Relaxed crystal structures

TlNiInI6 (P4/nbm), relaxed in r2SCAN+U:
{"group": "P4/nbm", "origin": 2, "cell": {"a": 8.737, "c": 14.331}, "sites": [["Tl", "2a", 0.25, 0.25, 0], ["Ni", "2b", 0.25, 0.25, 0.5], ["In", "2c", 0.75, 0.25, 0], ["I", "4g", 0.25, 0.25, 0.3346], ["I", "8m", 0.0798, 0.9202, 0.1241]]}

TlNiInI6 (P312), relaxed in r2SCAN+U:
{"group": "P312", "cell": {"a": 7.381, "c": 7.688}, "sites": [["Tl", "1a", 0, 0, 0], ["Ni", "1d", "1/3", "2/3", 0.5], ["In", "1f", "2/3", "1/3", 0.5], ["I", "6l", 0.3586, 0.9858, 0.287]]}

TlNiInI6 (C2/c), relaxed in r2SCAN+U:
{"group": "C2/c", "cell": {"a": 9.422, "b": 30.439, "c": 7.096, "beta": 129.31}, "sites": [["Tl", "4e", 0.5, 0.121, 0.25], ["Ni", "4e", 0, 0.0274, 0.25], ["In", "4e", 0, 0.1625, 0.25], ["I", "8f", 0.2202, 0.0294, 0.1316], ["I", "8f", 0.2261, 0.1013, 0.6122], ["I", "8f", 0.2097, 0.2089, 0.1811]]}

TlNiInI6 (P-1), relaxed in r2SCAN+U:
{"group": "P-1", "cell": {"a": 8.015, "b": 10.398, "c": 30.859, "alpha": 92.5, "beta": 85.26, "gamma": 78.52}, "sites": [["Ni", "1b", 0, 0, 0.5], ["Ni", "1f", 0.5, 0, 0.5], ["Ni", "2i", 0.1667, 0.3331, 0.5], ["Ni", "2i", 0.6665, 0.3329, 0.5003], ["I", "2i", 0.2035, 0.1209, 0.5506], ["I", "2i", 0.7037, 0.1202, 0.551], ["I", "2i", 0.3702, 0.4542, 0.5509], ["I", "2i", 0.8704, 0.4537, 0.5507], ["I", "2i", 0.5366, 0.787, 0.5504], ["I", "2i", 0.038, 0.7872, 0.5506], ["In", "2i", 0.8525, 0.755, 0.9537], ["I", "2i", 0.1523, 0.7114, 0.9016], ["I", "2i", 0.6092, 0.9503, 0.9242], ["I", "2i", 0.703, 0.5412, 0.9593], ["I", "2i", 0.8971, 0.8485, 0.036], ["Tl", "2i", 0.332, 0.8076, 0.9929], ["In", "2i", 1.2478, 0.7344, 0.1953], ["In", "2i", 0.526, 0.2327, 0.2815], ["I", "2i", 0.5502, 0.6906, 0.1443], ["I", "2i", 0.2181, 0.2847, 0.3298], ["I", "2i", 1.0045, 0.9201, 0.1613], ["I", "2i", 0.7646, 1.05, 0.318], ["I", "2i", 1.1, 0.5208, 0.2024], ["I", "2i", 0.6759, 0.4447, 0.271], ["I", "2i", 0.2798, 0.8416, 0.2768], ["I", "2i", 0.4941, 0.1227, 0.2005], ["Tl", "2i", 0.7209, 0.7999, 0.2342], ["Tl", "2i", 1.0476, 0.1725, 0.2416]]}

TlNiInI6 (P-1), relaxed in r2SCAN+U:
{"group": "P-1", "cell": {"a": 8.077, "b": 8.028, "c": 56.791, "alpha": 90.21, "beta": 90.81, "gamma": 60.23}, "sites": [["In", "2i", 0.0246, 0.7714, 0.0438], ["I", "2i", 0.4031, 0.5418, 0.0355], ["I", "2i", 0.8948, 0.6196, 0.0777], ["I", "2i", 0.792, 0.8321, 0.0055], ["I", "2i", 0.9563, 0.115, 0.0626], ["Tl", "2i", 0.4477, 0.9358, 0.0527], ["In", "2i", 0.3318, 0.0879, 0.1326], ["I", "2i", 0.9534, 0.3174, 0.141], ["I", "2i", 0.4612, 0.2396, 0.0988], ["I", "2i", 0.5648, 0.0278, 0.1709], ["I", "2i", 0.4001, 0.7441, 0.1139], ["Tl", "2i", 0.9085, 0.9237, 0.1237], ["In", "2i", 0.3805, 0.6298, 0.2207], ["I", "2i", 0.7583, 0.3998, 0.2121], ["I", "2i", 0.2463, 0.4836, 0.2547], ["I", "2i", 0.1494, 0.6921, 0.1822], ["I", "2i", 0.315, 0.9752, 0.2389], ["Tl", "2i", 0.805, 0.7952, 0.2288], ["In", "2i", 0.708, 0.9416, 0.3105], ["I", "2i", 0.3335, 0.1731, 0.3214], ["I", "2i", 0.8088, 0.102, 0.2742], ["I", "2i", 0.9584, 0.8774, 0.3465], ["I", "2i", 0.7619, 0.5997, 0.2925], ["Tl", "2i", 0.263, 0.8089, 0.2978], ["I", "2i", 0.2379, 0.2539, 0.4117], ["I", "2i", 0.738, 0.2538, 0.4117], ["I", "2i", 0.2387, 0.7535, 0.4118], ["I", "2i", 0.7377, 0.7534, 0.4118], ["Ni", "2i", 0.0747, 0.0864, 0.4388], ["Ni", "2i", 0.5746, 0.0861, 0.4388], ["Ni", "2i", 0.0747, 0.5858, 0.4388], ["Ni", "2i", 0.5753, 0.5858, 0.4389], ["I", "2i", 0.4113, 0.4183, 0.4659], ["I", "2i", 0.9117, 0.4182, 0.4659], ["I", "2i", 0.4112, 0.9187, 0.4659], ["I", "2i", 0.9115, 0.9183, 0.4658]]}

TlNiInI6 (P-1), relaxed in r2SCAN+U:
{"group": "P-1", "cell": {"a": 10.433, "b": 10.406, "c": 31.473, "alpha": 92.32, "beta": 95.15, "gamma": 98.95}, "sites": [["Ni", "1b", 0, 0, 0.5], ["Ni", "1h", 0.5, 0.5, 0.5], ["Ni", "2i", 0.3753, 0.1255, 0.4998], ["Ni", "2i", 0.7496, 0.25, 0.4998], ["Ni", "2i", 0.1248, 0.3752, 0.4999], ["I", "2i", 0.2234, 0.9678, 0.5501], ["I", "2i", 0.598, 0.0918, 0.5499], ["I", "2i", 0.9726, 0.216, 0.5496], ["I", "2i", 0.348, 0.3417, 0.5497], ["I", "2i", 0.7235, 0.4665, 0.5501], ["I", "2i", 0.0983, 0.5921, 0.55], ["I", "2i", 0.4733, 0.7165, 0.5501], ["I", "2i", 0.8484, 0.8418, 0.5504], ["Tl", "2i", 0.2402, 0.0309, 0.0695], ["In", "2i", 0.3179, 0.6291, 0.0573], ["I", "2i", 0.2867, 0.4228, 0.9994], ["I", "2i", 0.4324, 0.5584, 0.1333], ["I", "2i", 0.4764, 0.8554, 0.0424], ["I", "2i", 0.0872, 0.7139, 0.0705], ["Tl", "2i", 0.7842, 0.5485, 0.1198], ["In", "2i", 0.8082, 0.1273, 0.1139], ["I", "2i", 0.7629, 0.9502, 0.1747], ["I", "2i", 0.8791, 0.9988, 0.0438], ["I", "2i", 1.0129, 0.3294, 0.1339], ["I", "2i", 0.5982, 0.2456, 0.0896], ["Tl", "2i", 0.2917, 0.446, 0.2232], ["In", "2i", 0.2688, 0.8679, 0.2449], ["I", "2i", 0.3052, 0.0577, 0.187], ["I", "2i", 0.1931, -0.0347, 0.3188], ["I", "2i", 0.0761, 0.6656, 0.2119], ["I", "2i", 0.4848, 0.751, 0.2634], ["Tl", "2i", 0.8535, 0.9708, 0.2864], ["In", "2i", 0.8009, 0.3861, 0.2892], ["I", "2i", 0.8467, 0.621, 0.3325], ["I", "2i", 0.6638, 0.4064, 0.2116], ["I", "2i", 0.6554, 0.1846, 0.3259], ["I", "2i", 1.0262, 0.2836, 0.2784]]}

TlNiInI6 (P-1), relaxed in r2SCAN+U:
{"group": "P-1", "cell": {"a": 7.988, "b": 10.565, "c": 29.776, "alpha": 84.88, "beta": 96.82, "gamma": 78.51}, "sites": [["Ni", "1b", 0, 0, 0.5], ["Ni", "1f", 0.5, 0, 0.5], ["Ni", "2i", 0.1667, 0.3333, 0.5002], ["Ni", "2i", 0.6669, 0.3331, 0.5001], ["I", "2i", 0.1948, 0.1288, 0.4474], ["I", "2i", 0.6942, 0.1286, 0.4476], ["I", "2i", 0.3608, 0.462, 0.4474], ["I", "2i", 0.8611, 0.4618, 0.4471], ["I", "2i", 0.5277, 0.7953, 0.4469], ["I", "2i", 0.0276, 0.7951, 0.4472], ["In", "2i", 0.8413, 0.7678, 0.9631], ["I", "2i", 0.0992, 0.7662, 0.9105], ["I", "2i", 0.5545, 0.9511, 0.922], ["I", "2i", 0.7091, 0.5499, 0.9762], ["I", "2i", 0.9385, 0.8462, 0.0459], ["Tl", "2i", 0.3579, 0.8068, 1.0077], ["In", "2i", 0.5947, 0.1357, 0.2724], ["In", "2i", 0.8542, 0.6639, 0.188], ["I", "2i", 0.9152, 0.0759, 0.3211], ["I", "2i", 0.5452, 0.6695, 0.1363], ["I", "2i", 0.3641, 0.3001, 0.3147], ["I", "2i", 0.1123, 0.5017, 0.1542], ["I", "2i", 0.4329, -0.0609, 0.2526], ["I", "2i", -0.0486, 0.8949, 0.19], ["I", "2i", 0.6047, 0.2856, 0.1921], ["I", "2i", 0.8546, 0.5426, 0.2742], ["Tl", "2i", 0.0606, 0.2217, 0.2281], ["Tl", "2i", 0.4055, 0.5737, 0.2367]]}

TlNiInI6 (P312), relaxed in r2SCAN+U+rVV10:
{"group": "P312", "cell": {"a": 7.334, "c": 7.458}, "sites": [["Tl", "1a", 0, 0, 0], ["Ni", "1d", "1/3", "2/3", 0.5], ["In", "1f", "2/3", "1/3", 0.5], ["I", "6l", 0.3591, 0.9854, 0.2806]]}

TlNiInI6 (P-1), relaxed in r2SCAN+U+rVV10:
{"group": "P-1", "cell": {"a": 7.85, "b": 10.48, "c": 27.994, "alpha": 95.06, "beta": 80.82, "gamma": 78.49}, "sites": [["Ni", "1b", 0, 0, 0.5], ["Ni", "1f", 0.5, 0, 0.5], ["Ni", "2i", 0.1659, 0.3341, 0.5006], ["Ni", "2i", 0.6654, 0.3337, 0.5013], ["I", "2i", 0.1842, 0.1309, 0.5571], ["I", "2i", 0.684, 0.1284, 0.558], ["I", "2i", 0.3504, 0.4653, 0.5576], ["I", "2i", 0.8508, 0.4638, 0.557], ["I", "2i", 0.5183, 0.7958, 0.5553], ["I", "2i", 0.021, 0.7962, 0.5552], ["In", "2i", 0.8864, 0.7342, 0.9567], ["I", "2i", 0.2039, 0.7286, 0.901], ["I", "2i", 0.6361, 0.896, 0.9168], ["I", "2i", 0.7523, 0.5175, 0.9703], ["I", "2i", 0.8687, 0.8845, 0.0438], ["Tl", "2i", 0.3304, 0.8165, 1.0107], ["In", "2i", 0.3771, 0.664, 0.1943], ["In", "2i", 0.6033, 0.1949, 0.2748], ["I", "2i", 0.6945, 0.6533, 0.1372], ["I", "2i", 0.264, 0.2544, 0.3223], ["I", "2i", 0.1336, 0.8314, 0.1538], ["I", "2i", 0.8511, 0.0394, 0.3165], ["I", "2i", 0.2499, 0.4405, 0.1885], ["I", "2i", 0.7516, 0.4034, 0.2554], ["I", "2i", 0.3555, 0.7742, 0.288], ["I", "2i", 0.6077, 0.0278, 0.1927], ["Tl", "2i", 0.8208, 0.7519, 0.2425], ["Tl", "2i", 0.1364, 0.1391, 0.2178]]}

TlNiInI6 (P21/c), relaxed in r2SCAN+U:
{"group": "P2_1/c", "cell": {"a": 29.542, "b": 15.573, "c": 7.301, "beta": 97.99}, "sites": [["Tl", "4e", 0.1358, 0.1355, 0.0391], ["Tl", "4e", 0.2268, 0.6322, -0.0804], ["Ni", "4e", 0.4998, 0.1878, 0.7487], ["Ni", "4e", 0.5, 0.5628, 0.2506], ["In", "4e", 0.0899, 0.0681, 0.4922], ["In", "4e", 0.272, 0.5681, 0.4657], ["I", "4e", 0.0462, 0.0235, 0.7795], ["I", "4e", 0.0459, 0.1943, 0.2765], ["I", "4e", 0.1091, 0.5693, 0.7827], ["I", "4e", 0.1754, 0.1414, 0.6094], ["I", "4e", 0.1871, 0.6435, 0.3504], ["I", "4e", 0.2529, 0.0696, 0.1758], ["I", "4e", 0.3162, 0.5218, 0.1814], ["I", "4e", 0.3178, 0.6907, 0.6865], ["I", "4e", 0.4474, 0.0625, 0.5562], ["I", "4e", 0.4473, 0.1874, 0.0568], ["I", "4e", 0.4477, 0.5627, 0.5585], ["I", "4e", 0.4477, 0.6876, 0.0601]]}
